Relaxed crystal structures

Ti4AsN3 (P63/mmc), relaxed in r2SCAN:
{"group": "P6_3/mmc", "cell": {"a": 3.075, "c": 21.599}, "sites": [["Ti", "4e", 0, 0, 0.1632], ["Ti", "4f", "1/3", "2/3", 0.0574], ["As", "2c", "1/3", "2/3", 0.25], ["N", "2a", 0, 0, 0], ["N", "4f", "1/3", "2/3", 0.6112]]}

Ti4GeN3 (P63/mmc), relaxed in PBEsol:
{"group": "P6_3/mmc", "cell": {"a": 2.984, "c": 22.578}, "sites": [["Ti", "4e", 0, 0, 0.1575], ["Ti", "4f", "1/3", "2/3", 0.0548], ["Ge", "2c", "1/3", "2/3", 0.25], ["N", "2a", 0, 0, 0], ["N", "4f", "1/3", "2/3", 0.6078]]}
